Relaxed structures from a DFT study of Ni on Mo's site at the top of the slip by 1/2[1-11] on (110) in Mo (Im-3m)

They can include metastable forms and reference structures, such as a clean host or a free molecule. Learned potentials proposed many of the starting structures, and made any amorphous part.

A guest at one site (Mo119Ni), relaxed in r2SCAN with the slip held:
120
Lattice="7.2765 -5.1453 0 1.8191 10.2905 0 0.4548 -1.2863 22.4573" pbc="T T T"
Mo 5.457 -3.859 1.03
Mo 1.818 -1.286 1.03
Mo 4.549 -1.287 1.029
Mo 7.277 -1.287 1.03
Mo 0.91 1.286 1.031
Mo 3.638 1.286 1.031
Mo 6.367 1.287 1.03
Mo 2.729 3.86 1.028
Mo 5.458 3.859 1.032
Mo 8.186 3.859 1.028
Mo 1.819 6.432 1.031
Mo 4.548 6.432 1.033
Mo 7.278 -5.144 3.263
Mo 3.639 -2.572 3.262
Mo 6.364 -2.57 3.264
Mo 2.733 -0.002 3.264
Mo 5.458 -0.001 3.262
Mo 8.187 -0.001 3.261
Mo 1.818 2.572 3.264
Mo 4.546 2.572 3.261
Mo 7.277 2.573 3.263
Mo 3.637 5.145 3.264
Mo 6.368 5.145 3.261
Mo 2.727 7.719 3.261
Mo 5.455 -3.855 5.496
Mo 1.822 -1.291 5.498
Mo 4.549 -1.285 5.517
Mo 7.274 -1.283 5.497
Mo 0.91 1.286 5.489
Mo 3.64 1.281 5.496
Mo 6.368 1.288 5.492
Mo 2.731 3.861 5.489
Mo 5.457 3.858 5.497
Mo 8.184 3.857 5.489
Mo 1.818 6.432 5.499
Mo 4.547 6.431 5.492
Mo 7.263 -5.154 7.713
Mo 3.641 -2.575 7.731
Mo 6.405 -2.598 7.739
Mo 2.692 0.023 7.74
Mo 5.458 0.002 7.731
Mo 8.184 -0.004 7.721
Mo 1.831 2.582 7.713
Mo 4.549 2.567 7.718
Mo 7.275 2.571 7.721
Mo 3.641 5.148 7.719
Mo 6.364 5.151 7.717
Mo 2.729 7.721 7.721
Ni 0.912 1.285 9.775
Mo 1.828 -1.273 9.949
Mo 4.551 -1.283 9.902
Mo 6.413 1.309 9.946
Mo 2.673 3.777 9.926
Mo 5.455 3.861 9.927
Mo 8.241 3.945 9.929
Mo 1.818 6.431 9.939
Mo 4.5 6.414 9.945
Mo 5.461 -3.845 9.962
Mo 7.268 -1.309 9.953
Mo 3.634 1.27 9.962
Mo 6.845 -3.835 12.217
Mo 2.246 1.267 12.213
Mo 3.177 -1.251 12.332
Mo 5.919 -1.319 12.34
Mo 4.09 3.854 12.34
Mo 6.828 3.857 12.342
Mo 5 1.297 12.356
Mo 7.724 1.272 12.374
Mo 1.379 3.903 12.381
Mo 3.192 6.445 12.371
Mo 5.916 6.418 12.358
Mo 2.258 8.963 12.382
Mo 5.016 -2.581 14.547
Mo 7.736 -2.586 14.535
Mo 1.359 0.012 14.534
Mo 4.078 0.01 14.546
Mo 6.815 0.003 14.58
Mo 3.179 2.575 14.558
Mo 5.908 2.577 14.57
Mo 8.637 2.572 14.58
Mo 2.279 5.145 14.58
Mo 5.007 5.141 14.569
Mo 7.735 5.143 14.56
Mo 4.101 7.716 14.578
Mo 6.825 -3.858 16.781
Mo 3.185 -1.283 16.781
Mo 5.909 -1.289 16.781
Mo 2.271 1.285 16.781
Mo 4.999 1.287 16.791
Mo 7.729 1.285 16.795
Mo 1.364 3.857 16.788
Mo 4.092 3.857 16.792
Mo 6.823 3.861 16.792
Mo 3.186 6.433 16.793
Mo 5.914 6.43 16.791
Mo 2.275 9.006 16.789
Mo 5.004 -2.571 19.021
Mo 7.73 -2.574 19.02
Mo 1.365 0.001 19.02
Mo 4.091 -0.001 19.021
Mo 6.823 -0.002 19.02
Mo 3.182 2.574 19.022
Mo 5.911 2.571 19.024
Mo 8.641 2.573 19.025
Mo 2.274 5.144 19.026
Mo 5.005 5.147 19.024
Mo 7.733 5.146 19.022
Mo 4.091 7.719 19.022
Mo 6.822 -3.859 21.253
Mo 3.183 -1.286 21.254
Mo 5.912 -1.287 21.254
Mo 2.274 1.286 21.254
Mo 5.003 1.285 21.251
Mo 7.73 1.286 21.256
Mo 1.364 3.859 21.253
Mo 4.093 3.858 21.257
Mo 6.821 3.859 21.256
Mo 3.185 6.432 21.256
Mo 5.912 6.432 21.253
Mo 2.273 9.005 21.254

A guest at one site (Mo119Ni), relaxed in r2SCAN with the slip held:
120
Lattice="7.2765 -5.1453 0 1.8191 10.2905 0 0.4548 -1.2863 22.4573" pbc="T T T"
Mo 5.456 -3.858 1.035
Mo 1.821 -1.288 1.034
Mo 4.547 -1.287 1.033
Mo 7.277 -1.288 1.03
Mo 0.907 1.285 1.034
Mo 3.637 1.286 1.03
Mo 6.367 1.287 1.033
Mo 2.729 3.859 1.032
Mo 5.458 3.859 1.031
Mo 8.188 3.861 1.034
Mo 1.819 6.433 1.031
Mo 4.548 6.433 1.032
Mo 7.277 -5.146 3.264
Mo 3.639 -2.572 3.285
Mo 6.365 -2.571 3.261
Mo 2.728 -0.001 3.261
Mo 5.458 0 3.259
Mo 8.185 0 3.265
Mo 1.82 2.574 3.255
Mo 4.547 2.573 3.265
Mo 7.275 2.572 3.256
Mo 3.638 5.145 3.259
Mo 6.368 5.146 3.261
Mo 2.731 7.716 3.261
Mo 5.487 -3.884 5.526
Mo 1.791 -1.262 5.526
Mo 4.545 -1.285 5.492
Mo 7.273 -1.288 5.487
Mo 0.91 1.294 5.484
Mo 3.638 1.284 5.488
Mo 6.365 1.284 5.49
Mo 2.73 3.862 5.49
Mo 5.458 3.861 5.489
Mo 8.186 3.852 5.484
Mo 1.822 6.433 5.487
Mo 4.55 6.431 5.492
Ni 7.279 -5.146 7.711
Mo 3.638 -2.574 7.699
Mo 6.356 -2.563 7.706
Mo 2.732 0.005 7.715
Mo 5.467 0.014 7.708
Mo 8.186 0 7.707
Mo 1.789 2.537 7.7
Mo 4.548 2.573 7.708
Mo 7.306 2.609 7.7
Mo 3.628 5.13 7.708
Mo 6.364 5.142 7.716
Mo 2.738 7.709 7.705
Mo 5.501 -3.908 9.843
Mo 1.776 -1.238 9.843
Mo 4.523 -1.283 9.933
Mo 7.272 -1.278 9.926
Mo 0.892 1.335 9.929
Mo 3.636 1.288 9.922
Mo 6.363 1.277 9.924
Mo 8.204 3.813 9.929
Mo 2.734 3.869 9.926
Mo 5.458 3.855 9.927
Mo 1.825 6.426 9.924
Mo 4.572 6.426 9.934
Mo 6.828 -3.854 12.318
Mo 3.175 -1.303 12.32
Mo 7.727 1.296 12.345
Mo 1.368 3.847 12.349
Mo 5.922 6.452 12.319
Mo 2.266 8.998 12.319
Mo 5.923 -1.277 12.357
Mo 2.28 1.274 12.355
Mo 4.999 1.284 12.358
Mo 4.096 3.861 12.361
Mo 6.816 3.872 12.357
Mo 3.173 6.423 12.358
Mo 5.002 -2.574 14.56
Mo 7.734 -2.575 14.57
Mo 1.366 -0.002 14.56
Mo 4.095 -0.001 14.571
Mo 6.825 0 14.573
Mo 3.183 2.571 14.575
Mo 5.913 2.573 14.574
Mo 8.641 2.576 14.57
Mo 2.269 5.147 14.573
Mo 4.999 5.146 14.573
Mo 7.73 5.148 14.561
Mo 4.093 7.719 14.56
Mo 6.822 -3.86 16.79
Mo 3.183 -1.287 16.79
Mo 5.914 -1.287 16.793
Mo 2.275 1.285 16.794
Mo 5.002 1.286 16.795
Mo 7.731 1.287 16.797
Mo 1.365 3.857 16.796
Mo 4.094 3.859 16.796
Mo 6.821 3.861 16.793
Mo 3.182 6.432 16.794
Mo 5.912 6.434 16.791
Mo 2.274 9.005 16.791
Mo 5.002 -2.573 19.026
Mo 7.731 -2.572 19.026
Mo 1.364 -0.001 19.026
Mo 4.094 0 19.026
Mo 6.822 0 19.026
Mo 3.183 2.572 19.027
Mo 5.912 2.573 19.029
Mo 8.639 2.573 19.026
Mo 2.275 5.145 19.028
Mo 5.003 5.145 19.026
Mo 7.731 5.146 19.025
Mo 4.093 7.719 19.026
Mo 6.821 -3.86 21.258
Mo 3.183 -1.286 21.258
Mo 5.912 -1.287 21.257
Mo 2.275 1.287 21.255
Mo 5.003 1.286 21.257
Mo 7.732 1.286 21.257
Mo 1.364 3.859 21.257
Mo 4.093 3.86 21.259
Mo 6.821 3.859 21.258
Mo 3.183 6.432 21.257
Mo 5.913 6.432 21.257
Mo 2.274 9.005 21.257

A guest at one site (Mo119Ni), relaxed in r2SCAN with the slip held:
120
Lattice="7.2765 -5.1453 0 1.8191 10.2905 0 0.4548 -1.2863 22.4573" pbc="T T T"
Mo 5.457 -3.859 1.033
Mo 1.821 -1.286 1.033
Mo 7.274 -1.287 1.033
Mo 0.91 1.287 1.035
Mo 3.638 1.286 1.033
Mo 6.368 1.286 1.03
Mo 2.731 3.86 1.027
Mo 5.457 3.859 1.036
Mo 8.185 3.858 1.028
Mo 1.819 6.432 1.037
Mo 4.548 6.432 1.031
Mo 4.548 -1.286 1.058
Mo 7.271 -5.153 3.252
Mo 3.639 -2.571 3.259
Mo 6.401 -2.596 3.294
Mo 2.696 0.024 3.295
Mo 5.457 -0.001 3.259
Mo 8.184 -0.002 3.258
Mo 1.822 2.579 3.251
Mo 4.547 2.569 3.259
Mo 7.273 2.57 3.259
Mo 3.641 5.148 3.259
Mo 6.368 5.148 3.259
Mo 2.731 7.72 3.258
Mo 5.45 -3.857 5.486
Mo 1.823 -1.294 5.482
Mo 4.549 -1.286 5.48
Mo 7.271 -1.28 5.483
Ni 0.912 1.286 5.467
Mo 3.644 1.285 5.485
Mo 6.38 1.303 5.482
Mo 2.701 3.821 5.48
Mo 5.457 3.858 5.486
Mo 8.214 3.897 5.481
Mo 1.819 6.431 5.483
Mo 4.535 6.416 5.482
Mo 7.282 -5.148 7.708
Mo 3.642 -2.574 7.701
Mo 6.402 -2.6 7.655
Mo 2.694 0.026 7.654
Mo 5.453 0.002 7.7
Mo 8.186 -0.003 7.7
Mo 1.815 2.576 7.708
Mo 4.547 2.57 7.697
Mo 7.277 2.571 7.7
Mo 3.636 5.147 7.7
Mo 6.367 5.148 7.697
Mo 2.73 7.721 7.701
Mo 5.465 -3.866 9.921
Mo 1.83 -1.287 9.918
Mo 4.549 -1.287 9.873
Mo 7.263 -1.287 9.918
Mo 0.911 1.283 9.915
Mo 3.633 1.292 9.923
Mo 6.366 1.288 9.922
Mo 2.736 3.86 9.927
Mo 5.456 3.859 9.91
Mo 8.177 3.863 9.927
Mo 1.819 6.431 9.917
Mo 4.551 6.431 9.923
Mo 6.819 -3.858 12.348
Mo 3.187 -1.282 12.339
Mo 5.908 -1.29 12.34
Mo 2.275 1.289 12.349
Mo 4.091 3.858 12.347
Mo 6.825 3.857 12.345
Mo 5.006 1.287 12.353
Mo 7.733 1.282 12.352
Mo 1.362 3.855 12.353
Mo 3.181 6.436 12.352
Mo 5.908 6.432 12.355
Mo 2.278 9.007 12.355
Mo 5.003 -2.571 14.571
Mo 7.729 -2.574 14.572
Mo 1.366 0.001 14.571
Mo 4.093 -0.001 14.571
Mo 6.822 -0.001 14.574
Mo 3.185 2.573 14.576
Mo 5.913 2.573 14.571
Mo 8.639 2.574 14.574
Mo 2.275 5.144 14.572
Mo 5.003 5.145 14.573
Mo 7.731 5.146 14.573
Mo 4.093 7.719 14.574
Mo 6.821 -3.859 16.796
Mo 3.184 -1.286 16.797
Mo 5.911 -1.286 16.797
Mo 2.274 1.287 16.798
Mo 5.004 1.286 16.798
Mo 7.732 1.286 16.795
Mo 1.364 3.859 16.798
Mo 4.094 3.858 16.796
Mo 6.821 3.86 16.799
Mo 3.184 6.432 16.798
Mo 5.912 6.432 16.797
Mo 2.274 9.004 16.797
Mo 5.003 -2.572 19.031
Mo 7.732 -2.573 19.031
Mo 1.364 0 19.03
Mo 4.092 -0.001 19.031
Mo 6.822 0 19.032
Mo 3.184 2.572 19.028
Mo 5.912 2.573 19.029
Mo 8.64 2.573 19.029
Mo 2.274 5.145 19.029
Mo 5.003 5.146 19.032
Mo 7.732 5.145 19.03
Mo 4.092 7.718 19.03
Mo 6.821 -3.858 21.263
Mo 3.186 -1.287 21.262
Mo 5.911 -1.288 21.261
Mo 2.272 1.285 21.262
Mo 5.001 1.287 21.259
Mo 7.731 1.286 21.26
Mo 1.365 3.858 21.258
Mo 4.093 3.859 21.26
Mo 6.823 3.859 21.259
Mo 3.183 6.433 21.259
Mo 5.912 6.433 21.261
Mo 2.274 9.005 21.261

A guest at one site (Mo119Ni), relaxed in r2SCAN with the slip held:
120
Lattice="7.2765 -5.1453 0 1.8191 10.2905 0 0.4548 -1.2863 22.4573" pbc="T T T"
Mo 4.548 -1.288 1.032
Mo 7.274 -1.289 1.032
Mo 0.914 1.292 1.023
Mo 3.637 1.283 1.032
Mo 6.365 1.285 1.031
Mo 2.731 3.862 1.031
Mo 5.458 3.861 1.031
Mo 8.182 3.854 1.023
Mo 1.821 6.433 1.031
Mo 4.548 6.434 1.031
Mo 5.49 -3.883 1.07
Mo 1.786 -1.262 1.071
Ni 7.272 -5.146 3.244
Mo 3.639 -2.573 3.253
Mo 6.364 -2.568 3.253
Mo 2.739 -0.004 3.251
Mo 5.471 0.018 3.254
Mo 8.187 0.001 3.253
Mo 1.79 2.53 3.254
Mo 4.548 2.573 3.254
Mo 7.306 2.615 3.253
Mo 3.625 5.127 3.254
Mo 6.357 5.149 3.252
Mo 2.734 7.714 3.253
Mo 5.49 -3.882 5.437
Mo 1.787 -1.264 5.438
Mo 4.548 -1.289 5.476
Mo 7.274 -1.289 5.477
Mo 0.912 1.291 5.484
Mo 3.638 1.283 5.477
Mo 6.366 1.285 5.477
Mo 2.73 3.861 5.478
Mo 5.458 3.862 5.477
Mo 8.184 3.854 5.483
Mo 1.821 6.434 5.477
Mo 4.547 6.433 5.477
Mo 7.277 -5.145 7.693
Mo 3.639 -2.573 7.669
Mo 6.365 -2.573 7.699
Mo 2.73 -0.003 7.699
Mo 5.458 -0.001 7.697
Mo 8.185 0.001 7.695
Mo 1.822 2.574 7.702
Mo 4.548 2.572 7.695
Mo 7.274 2.571 7.703
Mo 3.638 5.147 7.697
Mo 6.365 5.147 7.698
Mo 2.731 7.718 7.698
Mo 5.455 -3.857 9.914
Mo 1.822 -1.288 9.913
Mo 4.546 -1.289 9.922
Mo 7.28 -1.288 9.92
Mo 0.906 1.283 9.917
Mo 3.638 1.284 9.92
Mo 6.367 1.288 9.92
Mo 2.727 3.86 9.919
Mo 5.457 3.861 9.921
Mo 8.189 3.859 9.915
Mo 1.817 6.437 9.922
Mo 4.55 6.432 9.92
Mo 2.273 9.004 12.349
Mo 6.822 -3.855 12.351
Mo 3.181 -1.285 12.353
Mo 5.91 -1.285 12.35
Mo 2.274 1.286 12.354
Mo 5.003 1.283 12.351
Mo 7.732 1.283 12.354
Mo 1.367 3.858 12.351
Mo 4.094 3.858 12.353
Mo 6.82 3.86 12.352
Mo 3.186 6.432 12.353
Mo 5.912 6.432 12.351
Mo 5.002 -2.573 14.575
Mo 7.73 -2.572 14.576
Mo 1.363 0 14.575
Mo 4.094 0 14.577
Mo 6.822 0 14.573
Mo 3.183 2.572 14.574
Mo 5.912 2.574 14.578
Mo 8.64 2.572 14.574
Mo 2.275 5.145 14.577
Mo 5.003 5.145 14.576
Mo 7.732 5.146 14.575
Mo 4.093 7.718 14.576
Mo 6.821 -3.859 16.801
Mo 3.182 -1.286 16.801
Mo 5.912 -1.286 16.802
Mo 2.274 1.287 16.799
Mo 5.003 1.285 16.798
Mo 7.732 1.286 16.8
Mo 1.365 3.858 16.798
Mo 4.094 3.86 16.803
Mo 6.822 3.858 16.8
Mo 3.183 6.432 16.8
Mo 5.913 6.432 16.8
Mo 2.274 9.005 16.801
Mo 5.002 -2.574 19.033
Mo 7.731 -2.573 19.032
Mo 1.363 -0.002 19.035
Mo 4.092 0 19.031
Mo 6.822 0 19.033
Mo 3.183 2.572 19.032
Mo 5.913 2.573 19.032
Mo 8.642 2.574 19.035
Mo 2.274 5.147 19.032
Mo 5.003 5.146 19.033
Mo 7.73 5.147 19.036
Mo 4.096 7.716 19.035
Mo 6.82 -3.859 21.261
Mo 3.185 -1.287 21.261
Mo 5.912 -1.286 21.261
Mo 2.275 1.288 21.255
Mo 5.002 1.287 21.265
Mo 7.73 1.284 21.255
Mo 1.364 3.859 21.265
Mo 4.093 3.86 21.261
Mo 6.821 3.86 21.261
Mo 3.186 6.432 21.261
Mo 5.912 6.432 21.287
Mo 2.274 9.004 21.263

A guest at one site (Mo119Ni), relaxed in r2SCAN with the slip held:
120
Lattice="7.2765 -5.1453 0 1.8191 10.2905 0 0.4548 -1.2863 22.4573" pbc="T T T"
Mo 5.447 -3.857 1.026
Mo 1.824 -1.29 1.025
Mo 4.548 -1.286 1.026
Mo 7.271 -1.282 1.026
Ni 0.911 1.288 1.023
Mo 3.648 1.283 1.024
Mo 6.379 1.303 1.025
Mo 2.7 3.817 1.025
Mo 5.456 3.858 1.026
Mo 8.215 3.9 1.025
Mo 1.819 6.431 1.025
Mo 4.536 6.415 1.025
Mo 3.637 -2.57 3.247
Mo 6.401 -2.596 3.209
Mo 2.694 0.023 3.21
Mo 5.458 -0.002 3.247
Mo 8.185 -0.002 3.247
Mo 4.547 2.57 3.247
Mo 7.275 2.569 3.247
Mo 3.64 5.148 3.247
Mo 6.368 5.148 3.247
Mo 2.731 7.72 3.246
Mo 7.272 -5.15 3.254
Mo 1.823 2.578 3.253
Mo 5.457 -3.857 5.475
Mo 1.819 -1.286 5.476
Mo 4.547 -1.287 5.451
Mo 7.276 -1.286 5.476
Mo 0.909 1.286 5.474
Mo 3.639 1.285 5.475
Mo 6.367 1.285 5.477
Mo 2.73 3.86 5.481
Mo 5.458 3.859 5.472
Mo 8.185 3.857 5.48
Mo 1.819 6.431 5.473
Mo 4.548 6.432 5.477
Mo 7.278 -5.144 7.697
Mo 3.638 -2.57 7.698
Mo 6.365 -2.572 7.697
Mo 2.73 -0.001 7.695
Mo 5.457 -0.001 7.699
Mo 8.187 -0.002 7.698
Mo 1.819 2.571 7.698
Mo 4.546 2.573 7.699
Mo 7.276 2.573 7.699
Mo 3.639 5.145 7.7
Mo 6.369 5.145 7.699
Mo 2.727 7.718 7.698
Mo 5.457 -3.857 9.92
Mo 1.819 -1.286 9.921
Mo 4.548 -1.287 9.921
Mo 7.278 -1.285 9.922
Mo 0.908 1.284 9.921
Mo 3.639 1.286 9.921
Mo 6.367 1.287 9.917
Mo 2.73 3.857 9.925
Mo 5.459 3.86 9.924
Mo 8.185 3.857 9.926
Mo 1.819 6.433 9.923
Mo 4.547 6.431 9.919
Mo 6.822 -3.858 12.356
Mo 3.183 -1.288 12.354
Mo 5.912 -1.285 12.355
Mo 2.274 1.287 12.355
Mo 5.005 1.286 12.353
Mo 7.734 1.286 12.353
Mo 1.363 3.86 12.358
Mo 4.092 3.858 12.355
Mo 6.821 3.859 12.359
Mo 3.183 6.43 12.358
Mo 5.912 6.429 12.352
Mo 2.273 9.006 12.356
Mo 5.002 -2.572 14.58
Mo 7.731 -2.573 14.58
Mo 1.364 0 14.579
Mo 4.092 0 14.578
Mo 6.82 0.001 14.581
Mo 3.184 2.572 14.577
Mo 5.913 2.572 14.577
Mo 8.641 2.572 14.579
Mo 2.275 5.146 14.576
Mo 5.003 5.145 14.582
Mo 7.731 5.146 14.579
Mo 4.094 7.718 14.578
Mo 6.82 -3.859 16.806
Mo 3.185 -1.287 16.806
Mo 5.912 -1.288 16.803
Mo 2.273 1.285 16.805
Mo 5.001 1.286 16.802
Mo 7.732 1.286 16.802
Mo 1.364 3.858 16.802
Mo 4.093 3.859 16.802
Mo 6.823 3.859 16.803
Mo 3.183 6.433 16.803
Mo 5.912 6.433 16.803
Mo 2.275 9.006 16.804
Mo 7.73 -2.572 19.033
Mo 1.365 0 19.037
Mo 4.094 -0.002 19.033
Mo 6.823 0.001 19.033
Mo 3.183 2.574 19.028
Mo 5.912 2.572 19.037
Mo 8.642 2.572 19.029
Mo 2.274 5.145 19.037
Mo 5.002 5.144 19.033
Mo 7.731 5.147 19.033
Mo 4.094 7.718 19.034
Mo 5.003 -2.573 19.059
Mo 6.856 -3.882 21.298
Mo 3.15 -1.263 21.298
Mo 5.912 -1.288 21.259
Mo 2.279 1.292 21.251
Mo 5.001 1.284 21.259
Mo 7.728 1.283 21.259
Mo 1.362 3.857 21.26
Mo 4.095 3.863 21.259
Mo 6.823 3.862 21.26
Mo 3.186 6.434 21.26
Mo 5.913 6.434 21.26
Mo 2.268 8.998 21.252
